Relaxed structures from a DFT study of one Al atom on free-standing pristine monolayer 1H-MoS2, at 6% biaxial tension

They can include metastable forms and reference structures, such as a clean host or a free molecule. Learned potentials proposed many of the starting structures, and made any amorphous part.

A slab (1 Al, 27 Mo and 54 S atoms, net moment 1 μB), relaxed in r2SCAN+rVV10:
82
Lattice="15.1323 8.7367 0 -15.1323 8.7367 0 0 0 17" pbc="T T F"
S -8.41 6.8 6.148
S -5.048 6.791 6.147
S 1.683 6.792 6.147
S 5.045 6.799 6.148
S -6.722 9.707 6.147
S -3.364 9.694 6.15
S 3.357 9.707 6.148
S -1.682 0.976 6.181
S 1.694 0.98 6.158
S -6.738 3.889 6.15
S -3.374 3.877 6.156
S 0.009 3.878 6.154
S 3.373 3.889 6.151
S 6.735 3.89 6.15
S -11.77 6.807 6.156
S -1.682 6.782 6.15
S 8.405 6.806 6.154
S 11.764 6.793 6.18
S -10.078 9.714 6.15
S -0.002 9.695 6.15
S 6.714 9.715 6.15
S 10.073 9.715 6.158
S -5.036 12.614 6.156
S -1.681 12.604 6.158
S 1.671 12.613 6.154
S 5.031 12.626 6.15
S 0.003 15.529 6.18
Mo -8.417 4.86 7.647
Mo -5.055 4.857 7.65
Mo 1.69 4.856 7.65
Mo 5.051 4.86 7.647
Mo -10.081 7.773 7.65
Mo -6.727 7.766 7.646
Mo -3.365 7.755 7.647
Mo 0 7.756 7.647
Mo 3.362 7.766 7.646
Mo 6.717 7.773 7.65
Mo -8.398 10.683 7.647
Mo -5.043 10.668 7.649
Mo 1.678 10.669 7.65
Mo 5.034 10.682 7.647
Mo 0.027 1.95 7.661
Mo 3.381 1.952 7.653
Mo -1.68 4.846 7.65
Mo 8.412 4.86 7.65
Mo -13.434 7.788 7.661
Mo 10.066 7.787 7.661
Mo 13.45 7.766 7.667
Mo -1.683 10.657 7.652
Mo 8.387 10.69 7.653
Mo 11.74 10.683 7.661
Mo -3.354 13.563 7.661
Mo -0.008 13.562 7.66
Mo 3.354 13.593 7.65
S -6.742 3.894 9.148
S -3.375 3.892 9.149
S 3.377 3.893 9.148
S 6.733 3.889 9.145
S -11.757 6.801 9.149
S -8.407 6.799 9.147
S -5.049 6.794 9.146
S -1.682 6.785 9.145
S 1.684 6.795 9.146
S 5.041 6.799 9.146
S -10.072 9.715 9.148
S -6.724 9.704 9.146
S -3.366 9.689 9.148
S 0 9.689 9.148
S 3.359 9.704 9.146
S 6.708 9.716 9.148
S -5.047 12.605 9.148
S 5.034 12.624 9.145
S -1.681 0.99 9.163
S 1.711 0.99 9.159
S 0.011 3.892 9.15
S 8.392 6.801 9.15
S 11.752 6.786 9.163
S 10.055 9.725 9.159
S -1.681 12.583 9.159
S 1.682 12.605 9.15
S 0.015 15.522 9.164
Al 13.449 7.766 10.853

A slab (1 Al, 27 Mo and 54 S atoms, net moment 1 μB), relaxed in r2SCAN+rVV10:
82
Lattice="15.1323 8.7367 0 -15.1323 8.7367 0 0 0 17" pbc="T T F"
S -3.377 3.888 6.145
S 3.376 3.887 6.145
S 6.736 3.89 6.141
S -8.414 6.802 6.143
S -5.051 6.797 6.138
S -1.685 6.787 6.141
S 1.684 6.787 6.143
S 5.049 6.798 6.138
S 8.412 6.801 6.142
S -10.079 9.717 6.145
S -6.721 9.711 6.138
S -3.363 9.701 6.138
S -0.002 9.694 6.141
S 3.36 9.701 6.138
S 6.72 9.711 6.138
S 10.077 9.717 6.146
S -5.037 12.622 6.142
S -1.679 12.606 6.146
S 1.679 12.606 6.145
S 5.035 12.621 6.142
S 8.394 12.625 6.141
S 1.687 0.975 6.178
S -0.001 3.877 6.158
S -11.776 6.798 6.158
S 11.774 6.798 6.156
S 13.443 9.71 6.177
S -0.002 15.524 6.177
Mo -3.393 1.96 7.647
Mo 3.394 1.96 7.647
Mo -5.059 4.861 7.641
Mo -1.691 4.855 7.646
Mo 1.691 4.852 7.646
Mo 5.056 4.862 7.641
Mo 8.413 4.858 7.639
Mo -10.085 7.775 7.646
Mo -6.727 7.77 7.637
Mo -3.367 7.763 7.637
Mo -0.002 7.756 7.639
Mo 3.365 7.763 7.637
Mo 6.726 7.771 7.637
Mo 10.084 7.772 7.646
Mo -8.394 10.685 7.641
Mo -5.04 10.677 7.637
Mo -1.684 10.663 7.641
Mo 1.68 10.663 7.641
Mo 5.039 10.677 7.637
Mo 8.392 10.684 7.641
Mo -3.36 13.585 7.646
Mo 0 13.555 7.647
Mo 3.359 13.582 7.646
Mo 6.715 13.594 7.639
Mo -0.003 1.955 7.669
Mo 13.436 7.758 7.669
Mo 1.691 16.495 7.669
S -3.385 3.9 9.142
S -0.002 3.901 9.15
S 3.384 3.899 9.143
S 6.739 3.891 9.139
S -8.406 6.8 9.137
S -5.052 6.801 9.137
S -1.688 6.794 9.138
S 1.686 6.794 9.137
S 5.05 6.802 9.137
S 8.405 6.799 9.138
S -10.064 9.719 9.143
S -6.717 9.71 9.137
S -3.366 9.699 9.137
S -0.002 9.692 9.138
S 3.363 9.699 9.137
S 6.716 9.71 9.137
S 10.063 9.718 9.142
S -5.042 12.616 9.138
S -1.686 12.593 9.141
S 1.684 12.593 9.142
S 5.039 12.615 9.139
S 8.392 12.627 9.138
S 1.696 0.98 9.165
S -11.755 6.785 9.15
S 11.753 6.786 9.152
S 13.434 9.715 9.166
S -0.002 15.514 9.167
Al 0.003 0.003 10.862

A slab (1 Al, 27 Mo and 54 S atoms, net moment 1 μB), relaxed in r2SCAN+rVV10:
82
Lattice="15.1323 8.7367 0 -15.1323 8.7367 0 0 0 17" pbc="T T F"
S -6.717 3.877 6.15
S -8.399 6.79 6.15
S -5.036 6.789 6.149
S 5.075 6.79 6.149
S -6.707 9.7 6.147
S -3.346 9.692 6.147
S 0.019 9.683 6.15
S 3.385 9.692 6.147
S 6.747 9.7 6.147
S -8.377 12.615 6.149
S -5.02 12.607 6.147
S 5.059 12.607 6.147
S -3.357 3.88 6.157
S 0.019 3.875 6.18
S 3.396 3.878 6.157
S -1.672 6.778 6.153
S 1.71 6.778 6.155
S 8.438 6.79 6.15
S -13.426 9.693 6.18
S -10.068 9.707 6.154
S 10.107 9.707 6.157
S 13.466 9.692 6.181
S -1.661 12.596 6.151
S 1.701 12.596 6.151
S -3.334 15.514 6.155
S 0.018 15.504 6.159
S 3.373 15.514 6.156
Mo 0.017 7.746 7.649
Mo -6.714 7.76 7.646
Mo -3.353 7.757 7.649
Mo 3.392 7.758 7.649
Mo 6.754 7.761 7.647
Mo -8.38 10.673 7.649
Mo -5.025 10.666 7.645
Mo -1.663 10.657 7.647
Mo 1.702 10.655 7.647
Mo 5.063 10.666 7.646
Mo 8.418 10.673 7.65
Mo -6.697 13.582 7.647
Mo 3.381 13.568 7.65
Mo 6.734 13.583 7.647
Mo 0.02 1.929 7.666
Mo -3.362 1.952 7.661
Mo -1.69 4.849 7.66
Mo 1.729 4.846 7.66
Mo -5.044 4.852 7.652
Mo 5.082 4.853 7.651
Mo -10.075 7.76 7.65
Mo 10.116 7.757 7.651
Mo -11.729 10.687 7.66
Mo -3.341 13.569 7.65
Mo 0.02 13.557 7.653
Mo -1.655 16.462 7.662
Mo 1.691 16.464 7.661
S -8.395 6.789 9.145
S -5.04 6.794 9.147
S -1.674 6.792 9.149
S 1.712 6.792 9.147
S 5.078 6.794 9.147
S 8.435 6.787 9.145
S -10.055 9.702 9.15
S -6.704 9.699 9.145
S -3.347 9.695 9.145
S 0.019 9.686 9.144
S 3.386 9.694 9.146
S 6.743 9.699 9.146
S 10.094 9.702 9.149
S -8.372 12.616 9.147
S -5.023 12.604 9.146
S -1.663 12.589 9.148
S 1.703 12.589 9.148
S 5.061 12.604 9.146
S 8.409 12.616 9.148
S 3.384 15.506 9.149
S -3.375 3.891 9.159
S 0.019 3.888 9.163
S 3.414 3.889 9.158
S -13.414 9.687 9.163
S 13.455 9.686 9.164
S -3.345 15.505 9.151
S 0.018 15.484 9.16
Al 0.022 1.927 10.853

A slab (1 Al, 27 Mo and 54 S atoms, net moment 1 μB), relaxed in r2SCAN+rVV10:
82
Lattice="15.1323 8.7367 0 -15.1323 8.7367 0 0 0 17" pbc="T T F"
S -3.317 4.131 6.933
S 8.126 6.628 6.929
S 0.337 15.374 6.935
S -1.708 1.17 6.997
S -6.659 3.848 7.001
S 0.031 3.943 6.999
S 3.341 3.869 6.996
S -11.59 6.743 6.98
S 11.431 6.689 6.993
S -8.32 6.752 6.989
S 1.674 6.819 6.989
S 4.962 6.753 6.99
S -5.011 6.853 6.994
S -1.641 6.896 6.99
S 10.2 9.632 7.04
S -13.374 9.713 6.996
S -10.066 9.655 6.996
S -6.732 9.679 6.991
S -3.34 9.749 6.998
S 0.034 9.749 6.997
S 3.417 9.677 6.993
S 6.764 9.68 7.001
S -8.505 12.526 6.985
S -5.149 12.548 7.001
S 1.83 12.539 6.99
S 5.141 12.577 6.995
S -1.659 12.676 7.03
Mo 0.098 2.013 8.5
Mo -3.299 2.349 8.5
Mo -8.323 4.819 8.5
Mo 4.99 4.809 8.5
Mo -5.003 4.928 8.5
Mo 1.686 4.89 8.5
Mo -1.648 4.985 8.5
Mo 9.663 7.498 8.5
Mo -13.193 7.74 8.5
Mo -9.979 7.711 8.5
Mo 6.619 7.705 8.5
Mo -6.692 7.765 8.5
Mo -3.33 7.827 8.5
Mo 0.027 7.823 8.5
Mo 3.342 7.752 8.5
Mo 11.978 8.535 8.5
Mo -8.426 10.62 8.5
Mo -5.072 10.642 8.5
Mo 1.761 10.645 8.5
Mo 5.102 10.644 8.5
Mo 8.449 10.646 8.5
Mo -11.737 10.661 8.5
Mo -1.653 10.718 8.5
Mo -6.886 13.49 8.5
Mo -3.502 13.51 8.5
Mo 0.201 13.489 8.5
Mo 3.49 13.545 8.5
Al -0.784 16.549 8.5
S -1.708 1.17 10.002
S -6.659 3.848 9.999
S 0.031 3.943 10.001
S 3.341 3.869 10.004
S -11.59 6.743 10.02
S 11.431 6.689 10.007
S -8.319 6.752 10.011
S 1.674 6.819 10.011
S 4.962 6.753 10.01
S -5.011 6.853 10.006
S -1.641 6.896 10.01
S 10.201 9.632 9.96
S -13.374 9.713 10.004
S -10.066 9.655 10.004
S -6.732 9.679 10.009
S -3.34 9.748 10.002
S 0.034 9.749 10.003
S 3.417 9.677 10.007
S 6.764 9.68 9.999
S -8.505 12.526 10.015
S -5.149 12.548 9.999
S 1.83 12.539 10.011
S 5.141 12.577 10.005
S -1.66 12.676 9.97
S -3.317 4.131 10.067
S 8.126 6.628 10.071
S 0.337 15.374 10.065

A slab (1 Al, 27 Mo and 54 S atoms, net moment 1 μB), relaxed in r2SCAN+rVV10:
82
Lattice="15.1323 8.7367 0 -15.1323 8.7367 0 0 0 17" pbc="T T F"
S -0.001 4.152 6.935
S -11.538 6.66 6.935
S 11.535 6.661 6.935
S -1.705 0.983 7.032
S 1.703 0.984 7.032
S -6.665 3.847 7
S 6.662 3.847 6.999
S -3.33 3.908 7.013
S 3.328 3.908 7.012
S -8.308 6.742 6.993
S 8.306 6.742 6.993
S -5.008 6.795 6.997
S 5.005 6.796 6.997
S -1.687 6.908 6.993
S 1.684 6.908 6.993
S -10.084 9.666 7.012
S -6.745 9.675 6.997
S -3.383 9.74 6.997
S 3.381 9.74 6.997
S 6.743 9.674 6.997
S 10.082 9.666 7.013
S -0.001 9.779 7
S -5.141 12.56 6.993
S -1.721 12.636 7.013
S 1.718 12.636 7.013
S 5.139 12.56 6.993
S -0.001 15.506 7.032
Al -0.001 0 8.501
Mo -3.365 1.942 8.5
Mo 3.362 1.942 8.5
Mo -0.001 2.391 8.5
Mo -8.326 4.806 8.5
Mo 8.323 4.806 8.5
Mo -5.005 4.857 8.5
Mo 5.003 4.857 8.5
Mo -1.667 4.995 8.5
Mo 1.665 4.995 8.5
Mo -13.062 7.542 8.5
Mo 13.06 7.541 8.5
Mo -9.975 7.682 8.5
Mo -6.684 7.74 8.5
Mo 6.681 7.74 8.5
Mo 9.972 7.682 8.5
Mo -3.363 7.816 8.5
Mo 3.36 7.816 8.5
Mo -0.001 7.861 8.5
Mo -8.425 10.642 8.5
Mo 8.423 10.642 8.5
Mo -5.089 10.654 8.5
Mo -1.706 10.711 8.5
Mo 1.703 10.711 8.5
Mo 5.087 10.654 8.5
Mo -3.494 13.533 8.5
Mo 3.492 13.533 8.5
Mo -0.001 13.59 8.5
S -1.706 0.984 9.969
S 1.703 0.984 9.969
S -6.665 3.847 10
S 6.662 3.847 10
S -3.33 3.908 9.987
S 3.328 3.908 9.987
S -8.308 6.742 10.007
S 8.306 6.742 10.007
S -5.008 6.796 10.003
S 5.005 6.796 10.003
S -1.686 6.908 10.007
S 1.684 6.908 10.007
S -10.084 9.666 9.987
S -6.745 9.674 10.003
S -3.383 9.74 10.003
S 3.381 9.74 10.003
S 6.743 9.674 10.003
S 10.082 9.666 9.987
S -0.001 9.779 10
S -5.142 12.56 10.007
S -1.721 12.636 9.987
S 1.719 12.636 9.987
S 5.139 12.56 10.007
S -0.001 15.506 9.969
S -0.001 4.152 10.065
S -11.538 6.661 10.065
S 11.535 6.66 10.065

A slab (1 Al, 27 Mo and 54 S atoms, net moment 1 μB), relaxed in r2SCAN+rVV10:
82
Lattice="15.1323 8.7367 0 -15.1323 8.7367 0 0 0 17" pbc="T T F"
S -1.625 1.454 6.593
S -3.752 15.245 6.596
S -6.69 3.876 6.795
S 0.068 4.034 6.819
S -3.365 4.084 6.771
S 8.232 6.699 6.77
S -8.386 6.774 6.825
S -5.041 6.841 6.829
S 1.699 6.843 6.839
S 5.008 6.774 6.829
S -1.657 6.872 6.838
S 10.279 9.603 6.771
S -6.757 9.671 6.839
S 3.395 9.703 6.826
S 6.752 9.685 6.795
S -5.144 12.487 6.819
S -8.462 12.563 6.837
S 5.068 12.609 6.827
S 3.361 3.878 6.858
S -13.398 9.659 6.907
S -10.091 9.679 6.86
S -3.356 9.715 6.858
S 0.027 9.728 6.86
S -1.611 12.606 6.908
S 1.699 12.63 6.91
S 3.361 15.519 6.912
S -0.337 15.724 7.407
Mo 12.483 8.329 7.658
Mo -3.326 2.207 8.248
Mo 9.879 7.606 8.244
Mo 0.11 2.117 8.292
Mo 5.028 4.839 8.346
Mo -5.037 4.906 8.318
Mo -1.664 4.952 8.331
Mo 6.686 7.738 8.318
Mo -6.727 7.753 8.339
Mo -3.355 7.791 8.346
Mo 3.376 7.776 8.339
Mo 5.09 10.661 8.312
Mo 8.457 10.653 8.264
Mo -3.465 13.411 8.292
Mo -6.802 13.529 8.331
Mo 6.766 13.564 8.312
Mo 1.709 4.926 8.351
Mo -10.035 7.731 8.359
Mo 0.026 7.803 8.354
Mo -8.424 10.641 8.353
Mo -5.092 10.621 8.351
Mo -11.745 10.677 8.374
Mo -1.664 10.662 8.373
Mo 1.742 10.652 8.359
Mo 3.425 13.558 8.371
Mo -13.316 7.763 8.526
Mo 0.081 13.483 8.52
Al -1.174 16.211 9.548
S -1.666 1.019 9.613
S -3.395 15.498 9.611
S 10.129 9.688 9.699
S -3.355 4.009 9.844
S 0.026 3.985 9.841
S -8.358 6.744 9.841
S 8.304 6.73 9.842
S -5.044 6.815 9.84
S 5.03 6.789 9.839
S 3.434 9.694 9.841
S 6.788 9.705 9.792
S -5.123 12.548 9.841
S 5.122 12.578 9.832
S 8.443 12.571 9.792
S 1.706 1.051 9.889
S 3.37 3.901 9.858
S -11.6 6.752 9.91
S 1.706 6.843 9.859
S -1.665 6.852 9.851
S -10.07 9.679 9.865
S -6.753 9.665 9.859
S -3.371 9.697 9.857
S 0.036 9.71 9.864
S 1.808 12.499 9.909
S -8.447 12.581 9.851
S -1.735 12.568 9.883
S 0.519 15.238 10.407

A slab (27 Mo and 54 S atoms), relaxed in r2SCAN+rVV10:
81
Lattice="15.1323 8.7367 0 -15.1323 8.7367 0 0 0 17" pbc="T T F"
S -1.683 0.971 6.998
S 1.681 0.971 6.998
S -6.727 3.883 6.999
S -3.364 3.883 6.999
S -0.001 3.883 6.998
S 3.362 3.883 6.999
S 6.724 3.883 6.999
S -11.771 6.795 6.999
S -8.408 6.795 6.999
S -5.045 6.795 6.999
S -1.683 6.795 6.999
S 1.68 6.795 6.999
S 5.043 6.795 6.999
S 8.405 6.795 6.998
S 11.768 6.795 6.998
S -10.089 9.707 6.999
S -6.727 9.707 6.999
S -3.364 9.707 6.999
S -0.001 9.707 6.998
S 3.362 9.707 6.999
S 6.724 9.708 6.999
S 10.087 9.707 6.998
S -5.045 12.62 6.998
S -1.682 12.619 6.998
S 1.681 12.62 6.998
S 5.043 12.62 6.999
S -0.001 15.532 6.998
Mo -3.364 1.941 8.5
Mo -0.001 1.942 8.5
Mo 3.362 1.942 8.5
Mo -8.408 4.854 8.501
Mo -5.045 4.854 8.5
Mo -1.682 4.853 8.5
Mo 1.68 4.854 8.5
Mo 5.043 4.854 8.501
Mo 8.406 4.854 8.5
Mo -13.452 7.766 8.5
Mo -10.089 7.766 8.5
Mo -6.727 7.766 8.501
Mo -3.364 7.766 8.5
Mo -0.001 7.766 8.5
Mo 3.362 7.766 8.501
Mo 6.724 7.766 8.5
Mo 10.087 7.766 8.5
Mo 13.45 7.766 8.499
Mo -8.408 10.678 8.501
Mo -5.045 10.678 8.5
Mo -1.683 10.678 8.5
Mo 1.68 10.678 8.5
Mo 5.043 10.678 8.5
Mo 8.406 10.678 8.5
Mo -3.363 13.59 8.499
Mo -0.001 13.59 8.499
Mo 3.361 13.591 8.5
S -1.683 0.971 10.001
S 1.68 0.971 10.001
S -6.727 3.883 10.002
S -3.364 3.883 10.002
S -0.001 3.883 10.002
S 3.362 3.883 10.002
S 6.725 3.883 10.002
S -11.771 6.795 10.002
S -8.408 6.795 10.002
S -5.045 6.795 10.002
S -1.683 6.795 10.002
S 1.68 6.795 10.002
S 5.043 6.795 10.002
S 8.406 6.795 10.001
S 11.769 6.795 10
S -10.089 9.708 10.002
S -6.726 9.707 10.002
S -3.364 9.707 10.001
S -0.001 9.708 10.001
S 3.362 9.707 10.002
S 6.724 9.707 10.002
S 10.087 9.707 10.001
S -5.045 12.62 10.001
S -1.682 12.62 10.001
S 1.68 12.62 10.001
S 5.043 12.62 10.002
S -0.001 15.532 10.001
